Relaxed structures: Fm-3m Pd(100) on Pnma LaScO3(100)

6 cells of Pd(100) on 1 of LaScO3(100), with [011] along [001]; the film is strained by +2.9% and −2.2% in the plane and −0.4% along its normal. The learned potential PET-MAD placed the film on the substrate, for up to three pairs of terminations. DFT then relaxed up to 6 Å on each side of the interface, with the rest of the substrate held and the rest of the film rigid, and the same atoms of each slab alone.

The interface (La14O42Pd36Sc14), relaxed in r2SCAN+rVV10:
106
Lattice="5.6724 0 0 0 8.0829 0 0 0 44.8" pbc="T T F"
O 3.719 0.116 7.163
O 3.719 3.926 7.16
O 0.506 2.023 7.794
La 2.951 6.065 7.879
Sc 5.505 0.099 8.101
Sc 5.503 3.946 8.099
La 2.805 2.026 8.191
O 5.271 6.064 8.179
O 1.635 4.442 9.196
O 1.635 7.681 9.197
O 4.559 0.4 9.815
O 4.556 3.637 9.813
La 0.1 6.063 10.641
O 2.276 2.022 10.713
Sc 2.808 0.011 10.903
Sc 2.808 4.032 10.904
O 3.377 6.063 11.035
La 5.62 2.022 11.215
O 1.157 4.469 12.101
O 1.157 7.655 12.101
O 3.993 0.427 12.633
O 3.993 3.614 12.633
O 0.564 2.021 13.625
La 2.774 6.062 13.559
Sc 0 0 13.813
Sc 0 4.041 13.813
O 5.108 6.062 14.001
La 2.898 2.021 14.067
O 1.679 4.469 14.994
O 1.679 7.655 14.994
O 4.516 0.427 15.526
O 4.516 3.614 15.526
O 2.272 2.021 16.518
La 0.062 6.062 16.453
Sc 2.836 0 16.706
Sc 2.836 4.041 16.706
O 3.4 6.062 16.894
La 5.61 2.021 16.96
O 1.157 4.469 17.887
O 1.157 7.655 17.887
O 3.993 0.427 18.419
O 3.993 3.614 18.419
La 2.774 6.062 19.346
O 0.564 2.021 19.411
Sc 0 0 19.599
Sc 0 4.041 19.599
O 5.108 6.062 19.787
La 2.898 2.021 19.853
O 1.679 4.469 20.78
O 1.679 7.655 20.78
O 4.498 0.422 21.285
O 4.503 3.618 21.292
La 0.057 6.055 22.227
O 2.317 2.02 22.378
Sc 2.847 4.051 22.485
Sc 2.845 8.066 22.485
O 3.384 6.059 22.636
La 5.609 2.012 22.733
O 1.123 7.663 23.623
O 1.15 4.455 23.665
O 4.041 0.349 24.186
O 4.03 3.702 24.206
O 0.444 2.019 25.096
La 2.841 6.037 25.114
Sc 0.074 4.065 25.394
Sc 0.069 8.044 25.37
La 2.82 2.021 25.474
O 5.164 6.052 25.62
O 1.944 7.935 26.155
O 1.889 4.21 26.318
Pd 4.643 5.775 27.888
Pd 4.555 3.058 28.026
Pd 1.687 0.364 28.096
Pd 4.561 0.394 28.053
Pd 1.673 3.054 28.116
Pd 1.778 5.76 28.122
Pd 0.332 1.717 30.013
Pd 3.133 1.719 30.023
Pd 0.281 4.425 30.032
Pd 3.208 4.42 29.996
Pd 0.315 7.087 30.02
Pd 3.189 7.087 30.003
Pd 1.742 0.362 31.949
Pd 4.578 0.364 31.933
Pd 1.737 3.063 31.942
Pd 1.752 5.751 31.942
Pd 4.569 3.054 31.956
Pd 4.576 5.758 31.974
Pd 0.322 1.71 33.871
Pd 3.158 1.71 33.871
Pd 0.322 4.404 33.871
Pd 3.158 4.404 33.871
Pd 0.322 7.099 33.871
Pd 3.158 7.099 33.871
Pd 1.74 0.361 35.792
Pd 4.576 0.361 35.792
Pd 1.74 3.056 35.792
Pd 4.576 3.056 35.792
Pd 1.74 5.75 35.792
Pd 4.576 5.75 35.792
Pd 0.323 1.709 37.702
Pd 3.159 1.709 37.702
Pd 0.323 4.404 37.702
Pd 3.159 4.404 37.702
Pd 0.323 7.098 37.702
Pd 3.159 7.098 37.702

The strained slab of Fm-3m Pd(100) alone (Pd36), relaxed in r2SCAN+rVV10:
36
Lattice="5.6724 0 0 0 8.0829 0 0 0 23.04" pbc="T T F"
Pd 1.72 0.327 6.73
Pd 4.556 0.327 6.73
Pd 1.729 3.021 6.729
Pd 4.565 3.022 6.731
Pd 1.718 5.714 6.729
Pd 4.554 5.715 6.73
Pd 0.304 1.673 8.64
Pd 3.14 1.672 8.64
Pd 0.303 4.367 8.64
Pd 3.138 4.366 8.641
Pd 0.3 7.061 8.639
Pd 3.136 7.06 8.639
Pd 1.718 0.324 10.56
Pd 4.554 0.324 10.56
Pd 1.721 3.018 10.562
Pd 4.557 3.019 10.561
Pd 1.718 5.713 10.562
Pd 4.554 5.713 10.562
Pd 0.301 1.671 12.48
Pd 3.138 1.671 12.48
Pd 0.301 4.366 12.48
Pd 3.138 4.366 12.48
Pd 0.301 7.06 12.48
Pd 3.138 7.06 12.48
Pd 1.719 0.323 14.401
Pd 4.556 0.323 14.401
Pd 1.719 3.017 14.401
Pd 4.556 3.017 14.401
Pd 1.719 5.711 14.401
Pd 4.556 5.711 14.401
Pd 0.302 1.671 16.311
Pd 3.139 1.671 16.311
Pd 0.302 4.365 16.311
Pd 3.139 4.365 16.311
Pd 0.302 7.059 16.311
Pd 3.139 7.059 16.311
